Relaxed surfaces of NaV6O15 (P-1)

Miller indices refer to the conventional cell with roughly a = 7.3 Å, b = 8.0 Å, c = 10.3 Å, alpha = 70.8°, beta = 90.0°, gamma = 76.9°. A slab's termination, or an adsorbate's site, needn't be the most stable one. Unless it was free, the lattice is the bulk crystal's, which may come from another functional.

A (01-1) slab (6 Na, 90 O and 36 V atoms, net moment 6 μB), relaxed in r2SCAN:
132
Lattice="7.1626 0 0 -1.792 14.6287 0 0 0 29.6993" pbc="T T F"
O 1.788 3.766 7.168
O 5.375 3.604 7.331
Na 5.364 1.259 7.843
O -0.021 5.491 8.094
O 3.604 5.488 8.087
V 1.791 4.924 8.235
O 1.791 7.028 8.22
V 5.373 4.882 8.294
O 5.373 7.074 8.395
O 1.972 13.731 8.442
O 5.194 13.712 8.444
O 0.024 9.12 8.636
O 3.557 9.106 8.656
V 0.014 7.316 8.828
V 3.569 7.306 8.832
O -0.076 1.735 9.347
O 3.662 1.729 9.364
O 1.804 10.997 9.432
O 5.359 10.971 9.471
O 1.793 4.271 9.822
V 0.007 10.486 9.757
V 3.573 10.455 9.801
V 1.819 12.967 9.814
V 5.345 12.965 9.826
O 5.372 4.328 9.882
O 0 12.47 9.951
O 3.581 12.415 10.16
O 0.129 7.111 10.391
O 3.453 7.085 10.393
V -0.005 1.55 10.917
V 3.588 1.554 10.936
O 5.381 14.281 11.04
O 1.783 14.269 11.052
O 0.032 9.813 11.196
O 3.545 9.753 11.226
O 1.786 1.697 11.383
O 5.382 1.675 11.439
O 0.003 3.45 11.567
O 3.582 3.455 11.57
V 1.79 3.997 11.652
V 5.377 3.995 11.739
Na 1.792 7.937 11.943
O 1.782 5.464 12.282
O 5.387 5.452 12.356
O 1.765 12.019 12.401
O 5.397 12.027 12.41
Na 5.379 9.65 12.823
V 1.787 13.447 13.072
V 5.377 13.454 13.129
O 0.002 14.037 13.131
O 3.581 14.024 13.12
O 3.578 1.167 13.222
O 0.007 1.135 13.301
O -0.036 7.787 13.521
O 3.627 7.793 13.504
O 1.79 3.214 13.585
O 5.378 3.201 13.604
V 1.802 1.299 13.741
V 5.365 1.284 13.739
O -0.088 10.426 14.386
O 3.684 10.444 14.387
O 3.583 5.074 14.5
O 0.005 5.06 14.56
V 1.801 4.574 14.785
V 5.367 4.577 14.808
O 1.794 13.12 14.849
V -0.004 7.025 14.914
V 3.594 7.022 14.891
O 5.374 13.108 14.851
O 1.792 6.539 15.14
O 5.378 6.526 15.199
O 1.886 1.174 15.314
O 5.276 1.155 15.312
V -0.004 10.3 15.958
V 3.595 10.315 15.96
O 0.008 8.385 16.114
O 3.583 8.398 16.096
O 1.833 3.812 16.178
O 5.334 3.806 16.195
O 1.791 10.464 16.399
O 5.382 10.433 16.477
O 0.003 12.191 16.569
O 3.587 12.204 16.579
V 1.791 12.774 16.57
V 5.382 12.781 16.627
Na 3.582 1.949 16.877
O 3.573 6.147 17.343
O 1.771 14.2 17.29
O 5.403 14.209 17.298
O 0.016 6.135 17.417
Na 0.006 3.662 17.756
V 0.007 7.602 18.048
V 3.583 7.604 17.96
O 1.795 8.149 18.133
O 5.378 8.144 18.129
O 0.012 9.903 18.316
O 3.579 9.924 18.261
O 1.766 1.786 18.503
O 5.416 1.846 18.473
O 5.386 11.958 18.648
O 1.788 11.946 18.66
V 1.803 10.049 18.783
V 5.373 10.045 18.763
O 1.669 4.488 19.308
O 5.507 4.514 19.307
O 3.588 13.813 19.54
O 0.006 13.758 19.748
O 3.588 7.271 19.818
V 1.791 1.113 19.943
V 5.387 1.144 19.898
O 0.005 7.328 19.877
V 1.824 13.263 19.873
V 5.35 13.261 19.885
O 3.601 0.628 20.228
O -0.006 0.602 20.267
O 5.298 9.871 20.335
O 1.874 9.864 20.352
V 1.784 4.283 20.871
V 5.392 4.294 20.867
O 5.404 2.493 21.043
O 1.774 2.48 21.063
O 3.588 4.525 21.305
O 1.975 12.515 21.256
O 5.197 12.496 21.258
V 3.587 6.717 21.405
O 0.007 4.571 21.479
V 0.007 6.675 21.465
O 1.819 6.108 21.606
O 5.356 6.112 21.612
Na 3.597 10.34 21.856
O 3.585 7.995 22.368
O 0.01 7.833 22.531

A (110) slab (4 Na, 60 O and 24 V atoms, net moment 4 μB), relaxed in r2SCAN:
88
Lattice="9.4062 0 0 2.8132 9.671 0 0 0 26.0778" pbc="T T F"
O 6.516 6.804 6.574
O 2.776 6.083 7.356
O 2.777 3.14 7.51
O 5.073 4.645 7.714
O 1.808 0.209 7.804
V 6.208 6.067 7.937
O 9.923 7.771 7.968
V 3.395 4.713 8.107
O 8.517 0.561 8.231
V 2.676 1.595 8.377
O 10.234 5.03 8.541
O 7.67 5.557 8.713
V 10.953 6.801 8.674
Na 6.109 0.073 8.854
O 4.124 1.275 9.029
O 5.361 7.118 9.006
V 0.381 0.128 9.058
O 2.979 8.057 9.292
O 1.476 1.839 9.598
O 8.49 3.213 9.64
V 8.931 4.746 9.694
O 3.254 5.091 9.768
O 10.378 6.667 10.398
V 4.631 7.467 10.643
O 8.219 8.251 10.597
O 9.234 0.637 10.827
O 5.048 8.971 10.881
O 6.537 1.112 11.02
O 10.445 4.07 11.058
V 0.794 2.332 11.307
O 8.255 5.554 11.292
V 2.366 5.33 11.602
O 5.76 6.45 11.59
V 9.072 7.317 11.551
Na 4.558 2.441 11.657
O 3.23 7.092 11.825
V 7.762 0.682 11.95
O 10.349 8.616 12.215
O 2.005 1.932 12.256
O 8.73 2.385 12.395
O 3.364 4.363 12.364
O 6.294 3.98 12.454
V 6.853 5.479 12.582
O 10.619 6.039 12.924
O 8.148 7.195 13.154
V 2.509 7.755 13.495
O 3.068 9.254 13.624
O 7.224 1.178 13.683
O 5.998 8.871 13.714
O 4.543 1.631 13.822
O 8.419 4.618 13.863
V 8.192 2.881 14.128
O 6.132 6.142 14.253
Na 1.991 1.122 14.421
V 9.696 5.917 14.527
O 3.601 6.784 14.487
V 6.995 7.904 14.475
V 5.755 1.231 14.771
O 10.513 7.68 14.786
O 8.322 9.164 15.02
O 9.418 2.451 15.058
O 4.313 4.263 15.197
O 6.72 2.926 15.251
V 4.73 5.767 15.435
O 10.548 4.983 15.481
O 8.39 6.567 15.68
O 6.107 8.143 16.31
O 7.465 0.35 16.437
V 9.836 8.488 16.384
O 5.073 1.724 16.479
O 6.382 5.177 16.785
O 2.424 2.288 17.049
V 6.167 3.436 17.02
O 4 6.117 17.071
Na 9.845 3.49 17.224
V 7.815 6.434 17.404
O 11.098 7.677 17.365
O 8.534 8.204 17.536
V 3.872 1.968 17.701
O 7.437 3.003 17.847
V 5.967 8.521 17.971
O 8.845 5.463 18.11
V 3.153 7.167 18.141
O 4.741 3.354 18.274
O 4.288 8.589 18.364
O 3.771 0.423 18.568
O 6.586 7.151 18.722
O 2.845 6.43 19.504

A (-112) slab (6 Na, 90 O and 36 V atoms, net moment 6 μB), relaxed in r2SCAN:
132
Lattice="11.7045 0 0 -1.2698 11.7585 0 0 0 26.3886" pbc="T T F"
O -0.371 5.918 6.814
O 6.672 3.429 6.893
O 4.878 1.255 7.319
O 1.093 11.641 7.622
O 1.854 7.212 7.745
O 10.033 10.018 7.682
V 6.148 2.402 7.974
V 0.536 6.192 8.076
O 7.626 8.713 8.058
O 4.581 6.72 8.243
V 3.505 0.993 8.339
O 7.8 11.403 8.269
V -0.227 10.68 8.426
O 2.702 2.419 8.459
O 1.703 4.881 8.587
O 7.456 1.558 8.708
V 8.517 9.864 8.694
V 3.169 6.307 8.862
Na 6.774 6.753 9.05
O 0.66 9.291 8.951
O 5.343 3.244 9.269
O 4.934 10.431 9.279
O -0.334 6.883 9.522
O -0.728 11.486 9.69
V 8.357 0.397 9.796
O 0.375 2.737 9.809
O 4.133 0.537 9.943
V 1.746 3.489 9.87
O 9.458 8.793 10.124
O 3.732 5.086 10.222
O 8.926 6.104 10.167
O 2.44 7.157 10.435
V 1.448 8.701 10.427
O 7.707 10.429 10.406
O 9.408 1.345 10.509
V 4.208 10.877 10.611
V 10.047 7.132 10.671
O 2.628 9.857 10.685
O 2.892 2.626 10.917
V 5.046 4.004 10.882
O 6.374 4.888 10.997
O 6.911 0.399 11.085
O 6.633 7.901 11.098
O 1.378 4.683 11.324
Na 8.638 4.04 11.398
O 0.391 8.785 11.629
V 3.377 1.153 11.814
V 8.657 9.577 11.757
O 2.119 0.209 11.919
O 5.349 2.524 11.931
V 3.088 6.069 11.969
O 4.789 9.758 12.012
O 10.936 6.24 12.071
O 10.855 3.579 12.165
O 4.34 7.183 12.28
O 9.667 10.672 12.308
O 9.307 7.921 12.374
V 5.826 8.286 12.42
O 4.753 0.081 12.533
O 4.004 4.557 12.555
V 0.182 4.706 12.625
V 6.608 1.351 12.703
O 7.956 2.204 12.713
Na 10.398 1.364 12.891
O 7.279 9.645 12.93
O 1.976 6.376 13.11
O 8.458 5.383 13.279
O 3.156 2.113 13.459
Na 0.037 10.394 13.498
O 2.479 9.554 13.675
V 3.827 10.408 13.685
V 10.253 7.053 13.764
O 6.431 7.202 13.833
O 5.682 11.678 13.856
V 4.609 3.473 13.969
O 1.128 3.837 14.014
O 0.767 1.086 14.081
O 6.094 4.576 14.109
O -0.42 8.179 14.224
O -0.501 5.519 14.318
O 5.646 2.001 14.377
V 7.347 5.689 14.419
O 5.085 9.234 14.457
O 8.316 11.55 14.469
V 1.777 2.182 14.632
V 7.058 10.605 14.575
O 10.044 2.973 14.759
Na 1.797 7.718 14.991
O 9.057 7.076 15.065
O 3.802 3.857 15.29
O 3.524 11.36 15.304
O 4.061 6.871 15.391
V 5.388 7.754 15.506
O 7.543 9.133 15.472
O 7.806 1.902 15.704
V 0.388 4.626 15.718
V 6.226 0.881 15.778
O 1.027 10.414 15.879
O 2.728 1.329 15.983
V 8.987 3.058 15.962
O 7.994 4.602 15.954
O 1.509 5.655 16.221
O 6.703 6.672 16.167
O 0.977 2.965 16.264
O 6.302 11.221 16.446
V 8.688 8.27 16.519
O 10.059 9.022 16.58
V 2.078 11.361 16.593
O 11.163 0.272 16.699
O 10.769 4.876 16.867
O 5.501 1.328 17.11
O 5.092 8.514 17.12
Na 3.661 5.006 17.339
O 9.774 2.468 17.438
V 7.265 5.451 17.526
V 1.917 1.894 17.695
O 2.979 10.2 17.681
O 8.732 6.877 17.802
O 7.733 9.339 17.93
V 10.662 1.079 17.962
V 6.93 10.765 18.05
O 2.635 0.355 18.12
O 5.853 5.039 18.145
O 2.809 3.045 18.33
V 9.899 5.566 18.313
V 4.287 9.356 18.415
O 8.581 4.546 18.643
O 0.401 1.741 18.707
O 9.342 0.117 18.766
O 5.557 10.503 19.069
O 3.762 8.33 19.495
O 10.806 5.841 19.575

A (122) slab (8 Na, 120 O and 48 V atoms, net moment 8 μB), relaxed in r2SCAN with the first 86 atoms held:
176
Lattice="10.5556 0 0 1.0136 14.6853 0 0 0 29.8884" pbc="T T F"
O 9.96 14.328 11.625
O 4.218 4.871 11.713
V 10.064 8.021 11.832
V 2.688 8.67 11.771
O 5.917 7.199 11.862
O 10.64 1.682 12.077
O 3.281 2.362 12.238
O 9.589 9.81 12.174
O 5.894 2.786 12.337
V 7.893 13.527 12.32
O 8.529 7.402 12.417
V 9.174 1.268 12.489
O 11.157 12.014 12.49
O 7.46 5 12.641
O 3.208 12.502 12.597
O 6.452 12.963 12.641
V 3.793 6.123 13.043
V 6.942 6.778 12.991
O 0.574 7.622 12.958
O 2.313 9.955 13.09
O 7.017 0.456 13.233
O 8.409 2.764 13.275
O 3.571 7.95 13.418
O 5.31 10.283 13.55
V 9.498 11.126 13.517
V 2.091 11.781 13.465
O 9.988 4.942 13.867
O 2.676 5.402 13.911
O 8.98 12.905 13.868
V 6.253 1.952 14.019
O 5.283 5.891 14.018
O 7.911 10.503 14.091
O 9.532 0.433 14.171
V 8.546 4.378 14.188
O 1.59 0.858 14.27
O 6.851 8.095 14.334
O 4.786 1.537 14.431
O 10.523 10.706 14.646
V 3.196 9.234 14.737
V 6.376 9.883 14.677
Na 2.804 2.915 14.789
O 1.666 13.034 14.795
O 6.48 3.576 14.883
O 7.728 5.839 15.005
Na 0.848 6.5 15.099
O 3 11.067 15.093
V 0.456 0.181 15.151
O 4.698 13.395 15.243
V 8.845 14.217 15.212
O 9.422 7.878 15.457
O 7.356 1.321 15.554
O 2.062 8.558 15.619
V 5.661 5.037 15.7
O 4.675 8.982 15.718
O 7.311 13.598 15.797
O 8.925 3.524 15.87
V 7.955 7.464 15.87
O 0.975 4.013 15.977
O 4.219 4.474 16.021
O 6.241 11.196 16.021
O 9.911 13.818 16.338
V 2.574 12.319 16.423
V 5.724 12.974 16.371
O 10.636 1.466 16.47
O 5.798 6.652 16.613
O 7.191 8.96 16.655
V 10.415 3.292 16.845
O 2.353 14.146 16.799
O 3.078 1.794 16.93
V 7.265 2.637 16.898
O 6.748 4.415 17.248
O 8.769 11.138 17.248
O 1.458 11.598 17.292
V 5.034 8.148 17.399
O 4.064 12.087 17.399
O 5.678 2.014 17.472
O 8.314 6.629 17.551
V 7.328 10.574 17.569
O 10.927 7.054 17.65
O 5.632 14.291 17.714
O 3.567 7.733 17.812
O 8.291 2.216 18.026
V 0.964 0.745 18.118
V 4.144 1.394 18.057
O 9.989 4.545 18.175
O 5.261 9.772 18.263
O 4.812 3.082 7.421
O 2.262 2.12 7.637
O 4.459 0.48 8.113
O 8.481 6.63 8.107
O 10.735 8.508 8.095
Na 6.389 5.38 8.259
O 7.259 0.981 8.417
V 3.894 2.226 8.376
O 2.106 10.436 8.618
O 9.942 1.098 8.77
V 0.944 1.899 8.861
O 4.337 6.183 9.017
V 9.522 7.52 8.961
O 0.453 3.517 9.183
V 0.794 9.803 9.191
O 1.738 5.676 9.326
O 9.676 13.546 9.256
V 8.341 0.564 9.497
V 5.028 0.048 9.735
O 3.546 3.664 9.713
O 10.228 11.086 9.736
O 8.804 8.752 9.89
V 3.291 5.516 10.018
O 1.806 1.31 10.069
O 4.815 1.743 10.123
O 6.608 4.09 10.147
V 10.884 4.844 10.375
O 10.235 6.678 10.396
O 6.971 10.628 10.395
O 1.575 13.221 10.368
O 4.915 13.845 10.449
O 7.554 14.314 10.583
O 1.15 8.932 10.735
V 8.541 10.485 10.656
V 10.622 12.877 10.702
O 9.162 4.347 10.778
O 8.154 1.896 10.898
O 3.776 9.432 10.925
V 7.656 3.679 11.302
V 4.4 3.084 11.391
O 2.952 6.87 11.387
Na 5.021 11.475 11.43
O 1.182 4.485 11.645
O 8.774 12.103 11.571
Na 2.165 0.147 11.972
Na 1.487 9.269 17.916
O 2.47 4.93 18.244
O 6.447 11.998 18.317
O 0.7 2.546 18.501
V 9.807 6.331 18.497
Na 10.2 12.625 18.459
V 6.552 5.737 18.587
O 6.054 7.519 18.99
O 11.445 14.669 18.963
O 5.046 5.068 19.11
O 2.502 0.484 19.154
V 4.599 11.223 19.186
V 6.68 13.615 19.232
O 7.667 9.786 19.305
O 10.306 10.256 19.439
O 3.972 2.738 19.492
V 3.323 4.572 19.513
O 3.09 10.879 19.521
O 8.25 13.472 19.493
O 7.6 5.326 19.741
O 9.393 7.672 19.766
O 1.846 8.105 19.82
V 0.36 3.899 19.87
O 5.403 0.664 19.999
O 10.662 5.751 20.175
V 9.18 9.367 20.153
O 4.993 13.015 20.152
V 5.867 8.851 20.391
O 1.914 3.74 20.562
O 5.545 10.554 20.633
O 3.199 5.899 20.705
V 3.872 14.298 20.697
V 4.686 1.896 20.927
O 9.87 3.232 20.871
V 2.707 7.517 21.027
O 4.266 8.317 21.118
O 2.559 13.664 21.271
V 10.314 7.19 21.513
O 6.949 8.434 21.471
Na 7.819 4.036 21.629
O 3.473 0.907 21.793
O 5.726 2.785 21.781
O 9.749 8.935 21.776
O 1.39 7.295 22.251
O 9.395 6.333 22.468

A (023) slab (8 Na, 120 O and 48 V atoms, net moment 7.4 μB), relaxed in r2SCAN with the first 76 atoms held:
176
Lattice="7.1626 0 0 -1.7768 25.005 0 0 0 25.8712" pbc="T T F"
O 1.806 22.253 10.735
O 5.384 22.297 10.745
Na 5.379 9.63 10.895
O 0.038 11.255 10.958
O 3.561 11.263 10.969
V 0.008 15.826 11.147
V 3.593 15.87 11.142
O 1.699 2.105 11.235
O 5.475 2.118 11.243
O 3.58 4.116 11.202
O 0.01 4.198 11.226
V 0.019 22.517 11.246
V 3.589 22.532 11.244
V 1.785 3.677 11.359
V 5.384 3.692 11.356
O 0.009 17.597 11.464
O 3.594 17.592 11.481
V -0.004 6.492 11.589
V 3.595 6.507 11.587
O 5.37 5.987 11.719
O 1.8 6.068 11.744
O -0.095 8.066 11.703
O 3.681 8.079 11.71
V 0.014 12.657 11.701
V 3.584 12.672 11.699
V 0.011 19.32 11.804
V 3.595 19.363 11.799
O 0.042 23.926 11.977
O 3.565 23.934 11.987
Na 0.001 0.554 12.05
O 1.798 12.936 12.211
O 5.382 12.892 12.2
O 1.804 19.309 12.382
O 5.383 19.31 12.386
O 0.002 15.164 12.583
O 3.597 15.163 12.579
O 0.012 21.354 12.61
O 3.595 21.352 12.599
O 1.795 3.853 13.261
O 5.375 3.855 13.273
O 1.805 10.043 13.288
O 5.373 10.044 13.292
O 0.004 5.899 13.49
O 3.586 5.898 13.485
O 0.01 12.272 13.66
O 3.588 12.315 13.671
Na 1.806 24.654 13.821
O 1.765 1.281 13.894
O 5.405 1.273 13.884
V 5.374 5.845 14.073
V 1.797 5.888 14.067
O 0.007 19.14 14.128
V 5.385 12.535 14.172
V 1.793 12.55 14.17
O 1.902 17.141 14.168
O 5.289 17.128 14.161
O 3.6 19.221 14.152
V 1.811 18.715 14.282
V 5.375 18.7 14.284
O 1.798 7.61 14.407
O 5.376 7.616 14.39
V 0.023 21.53 14.513
V 3.586 21.515 14.515
V 1.789 2.691 14.625
V 5.381 2.676 14.627
O 1.797 21.01 14.645
O 0.108 23.102 14.636
O 3.495 23.09 14.628
V 5.377 9.338 14.73
V 1.799 9.381 14.724
O 5.39 21.091 14.669
O 5.409 13.945 14.903
O 1.769 13.953 14.913
Na 3.591 15.577 14.976
O 3.586 2.911 15.126
O 0.002 2.954 15.136
O -0.057 5.094 7.488
O 3.518 5.134 7.512
O 5.377 23.901 7.539
O 1.791 23.913 7.56
O 1.69 7.211 7.672
O 5.297 7.214 7.701
O 1.803 0.807 7.807
O 5.404 0.814 7.769
O 1.685 21.284 7.905
O 5.485 21.28 7.927
O 5.303 14.328 7.982
O 1.888 14.408 7.959
O 1.625 17.738 7.995
O 5.566 17.739 8.012
Na 0.01 19.613 7.996
O 0.246 12.217 8.148
V 3.639 7.282 8.249
O 3.475 12.241 8.175
V 0.165 0.647 8.256
V 3.766 0.664 8.265
O -0.015 2.611 8.343
O 3.565 2.633 8.306
V 0.055 7.306 8.264
V 0.001 13.764 8.44
V 3.568 13.792 8.477
V 1.802 16.294 8.642
V 5.392 16.284 8.633
O 0.017 15.807 8.725
V 1.79 22.65 8.714
V 5.389 22.657 8.717
V -0.02 4.2 8.826
V 3.558 4.202 8.835
O 3.504 8.791 8.801
O 3.595 16.057 8.757
O -0.024 8.804 8.857
Na 1.759 10.416 9.23
O 3.593 22.798 9.303
O 0.014 22.87 9.332
O 1.779 4.264 9.492
O 5.362 4.263 9.49
O 0.022 6.342 9.74
O 3.6 6.351 9.746
O 0.131 0.225 9.795
O 3.777 0.29 9.801
O 0.009 13.825 10.31
O 3.582 13.881 10.253
O 0.006 19.98 10.348
O 3.601 19.981 10.349
O 1.799 15.959 10.53
O 5.385 15.955 10.522
O 0.008 9.248 15.341
O 3.585 9.252 15.35
O 1.801 5.228 15.523
O 5.369 5.226 15.523
O 5.387 11.327 15.619
O 1.799 11.382 15.561
O 1.785 18.866 16.131
O 5.37 18.856 16.125
O 5.193 24.917 16.071
O 1.677 24.983 16.076
O 0.028 20.944 16.379
O 3.607 20.945 16.381
O 1.793 2.338 16.539
O 5.377 2.409 16.568
Na 0.048 14.791 16.641
O 1.832 16.403 17.014
V 1.827 21.007 17.045
V 5.412 21.005 17.036
O 5.375 9.151 17.114
O 1.79 9.4 17.146
O 5.466 16.417 17.07
V 0.018 2.557 17.157
V 3.581 2.55 17.154
V 0.005 8.914 17.229
V 3.578 8.923 17.238
V 1.807 11.443 17.432
V 5.402 11.415 17.394
O 1.822 22.596 17.528
V 1.753 17.902 17.608
V 5.331 17.925 17.622
O 5.405 22.574 17.565
V 5.203 24.544 17.606
V 1.642 24.561 17.615
O 1.561 12.99 17.723
O 5.495 12.966 17.696
O 3.485 3.928 17.944
Na 1.797 5.595 17.875
O 0.182 7.469 17.876
O 3.404 7.469 17.859
O -0.08 10.8 17.912
O 3.667 10.879 17.889
O 0.122 3.923 17.966
O 0.004 24.4 18.064
O 3.565 24.394 18.102
O 0.117 17.996 18.199
O 3.673 17.993 18.17
O 0.016 1.295 18.311
O 3.593 1.307 18.333
O 1.864 20.113 18.383
O 5.452 20.073 18.36

A (012) slab (6 Na, 90 O and 36 V atoms, net moment 6 μB), relaxed in r2SCAN with the first 51 atoms held:
132
Lattice="7.1626 0 0 -3.5727 15.3055 0 0 0 28.7271" pbc="T T F"
O 0.007 2.306 11.693
O 3.575 2.308 11.697
O 1.792 0.005 11.756
O 5.37 0.049 11.758
O -0.095 10.478 12.19
O 3.681 10.492 12.195
V -0.004 8.911 12.379
V 3.595 8.926 12.374
O 3.58 6.505 12.453
O 0.01 6.59 12.462
O -1.793 8.44 12.603
O 1.8 8.524 12.612
V 1.785 6.104 12.691
V 5.384 6.118 12.686
O 1.699 4.537 12.87
O 5.475 4.551 12.875
O 0.01 14.98 13.307
O 3.588 15.025 13.309
O -1.79 12.723 13.372
O 1.805 12.722 13.368
V 1.796 0.031 13.759
V 5.366 0.046 13.754
Na 0.001 3.171 13.967
O 1.819 1.554 14.207
O 5.342 1.564 14.216
O 0.004 8.692 14.358
O 3.586 8.69 14.354
O 1.795 6.641 14.525
O 5.375 6.645 14.536
V -1.788 8.75 14.941
V 1.797 8.792 14.927
O -1.787 10.549 14.913
O 1.798 10.547 14.931
V -1.785 12.305 14.918
V 1.799 12.346 14.904
O -1.784 14.456 15.32
O 1.799 14.452 15.309
O 0.008 12.405 15.487
O 3.588 12.406 15.491
O 1.765 4.237 15.638
O 5.405 4.227 15.629
Na 3.583 2.621 15.878
V 5.381 5.746 16.09
V 1.789 5.76 16.086
O 0.002 6.116 16.537
O 3.586 6.072 16.535
O -1.794 8.375 16.477
O 1.801 8.373 16.473
O 5.272 1.24 16.97
O 1.885 1.254 16.974
O -1.789 12.572 17.233
O 1.775 3.523 6.402
O 5.39 3.632 6.478
O 1.726 0.52 7.389
O 5.446 0.597 7.353
V 1.787 2.49 7.582
V 5.382 2.546 7.609
O 3.587 2.22 7.83
V 3.597 0.088 7.943
O 0.202 13.816 7.929
V -0.02 0.089 8.011
O 0.003 2.328 7.966
O 3.457 13.814 7.965
O -1.825 8.901 8.407
O 1.75 8.908 8.389
O -0.011 6.695 8.592
O 3.563 6.705 8.615
V 0.045 9.134 8.919
V 3.627 9.118 8.922
O 0.006 10.693 9.277
O 3.573 10.68 9.264
Na 1.797 12.345 9.422
O 1.813 2.695 9.551
O 5.356 2.711 9.566
O -0.009 0.472 9.719
O 3.586 0.49 9.726
V 0.001 6.322 10.138
V 0.007 2.785 10.159
V 3.579 2.76 10.18
O 0.01 4.505 10.192
O 3.577 4.506 10.184
V 3.579 6.294 10.156
O 0.011 8.387 10.52
O 3.591 8.39 10.532
O 5.372 6.346 10.712
O 1.795 6.354 10.716
O 0.044 13.409 10.859
O 3.555 13.368 10.885
Na -1.772 11.812 11.1
V 0.015 14.935 11.324
V 3.582 14.891 11.366
O 1.804 12.574 17.207
V -1.768 14.998 17.171
V 1.795 14.987 17.172
O 0.014 14.506 17.378
O 3.598 14.598 17.385
V 3.588 12.142 17.473
V 0.011 12.162 17.472
O 0.009 10.583 17.688
O 3.586 10.564 17.684
O -0.181 3.319 18.031
O 3.437 3.387 18.026
O 1.793 5.817 18.051
O 5.377 5.804 18.05
V 0.008 6.094 18.59
V 3.589 6.086 18.591
Na 1.794 9.198 18.902
Na -1.782 9.215 18.971
O 0.004 7.62 19.106
O 3.596 7.618 19.087
O -1.763 14.767 19.111
O 1.813 14.769 19.11
O 3.574 12.689 19.237
O 0.01 12.693 19.251
V -0.181 3.211 19.607
V 3.415 3.228 19.615
V 0.032 14.954 19.744
V 3.614 14.951 19.734
O 0.023 1.305 19.928
O 3.602 1.316 19.89
O 0.016 5.102 19.965
O 3.595 5.116 19.984
O 1.782 3.196 20.098
O 5.344 3.196 20.118
O 0.029 10.423 20.483
O 3.625 10.434 20.488
V -0.031 11.977 20.867
V 3.548 11.99 20.864
O 3.638 14.319 21.212
O 0.056 14.354 21.229
O -1.709 12.182 21.396
O 1.869 12.175 21.398

A (010) slab (4 Na, 60 O and 24 V atoms, net moment 4 μB), relaxed in r2SCAN:
88
Lattice="7.1626 0 0 0.0019 10.0718 0 0 0 29.4268" pbc="T T F"
O 3.579 2.735 7.368
Na 7.152 8.259 7.668
O 1.588 9.869 8.302
O 5.569 9.876 8.332
V 3.571 2.945 8.936
O 1.623 7.175 8.948
O 5.51 7.184 8.928
O 0.001 4.524 8.998
O 1.648 2.42 9.219
O 5.499 2.428 9.234
O 3.558 4.558 9.21
V 7.159 3.056 9.571
V 1.756 0.489 9.716
V 5.39 0.504 9.744
O 3.564 0.932 9.901
O 0.005 0.854 10.235
V 5.359 7.247 10.499
V 1.778 7.258 10.518
O 1.827 9.031 10.835
O 3.57 6.927 10.888
O 5.323 9.018 10.851
O 5.385 5.358 11.149
O 7.147 7.012 11.101
O 1.753 5.378 11.21
O 3.56 3.228 11.379
O 7.162 3.328 11.364
V 3.572 5.008 11.542
V 7.137 5.198 11.756
O 5.347 1.331 11.978
O 1.794 1.343 12.091
V 7.144 1.631 12.407
V 3.584 1.737 12.417
O 3.58 9.826 12.758
O 7.156 9.797 12.775
V 1.807 9.314 13.046
V 5.345 9.279 13.001
O 3.609 5.117 13.135
O 1.826 7.716 13.115
O 5.317 7.704 13.118
O 7.1 5.178 13.341
O 7.038 2.32 13.824
O 3.674 2.341 13.873
Na 1.861 5.788 14.668
O 1.813 9.847 14.718
O 5.369 9.863 14.709
Na 5.319 3.851 14.759
O 0.142 7.319 15.602
O 3.506 7.298 15.554
O 0.079 4.461 16.086
O 1.862 1.935 16.308
O 5.354 1.923 16.312
O 3.571 4.521 16.292
V 5.373 0.325 16.38
V 1.834 0.36 16.426
O 0.026 9.914 16.651
O 3.602 9.884 16.668
V 3.595 7.901 17.01
V 0.036 8.008 17.02
O 5.386 8.296 17.336
O 1.832 8.308 17.449
V 0.042 4.441 17.671
V 3.608 4.63 17.884
O 3.62 6.41 18.048
O 0.017 6.311 18.062
O 5.427 4.26 18.216
O 0.033 2.626 18.326
O 1.795 4.281 18.278
O 3.61 2.711 18.539
O 1.857 0.621 18.576
O 5.353 0.608 18.592
V 1.82 2.392 18.928
V 5.402 2.381 18.908
O 0.012 8.784 19.192
O 3.616 8.707 19.526
V 1.79 9.135 19.683
V 5.424 9.15 19.71
V 0.021 6.583 19.856
O 3.622 5.081 20.217
O 1.68 7.211 20.193
O 5.532 7.219 20.208
O 0.017 5.114 20.429
O 1.669 2.455 20.499
O 5.557 2.464 20.479
V 3.609 6.694 20.49
O 1.613 9.835 21.095
O 5.594 9.842 21.125
Na 0.028 1.38 21.759
O 3.601 6.903 22.059
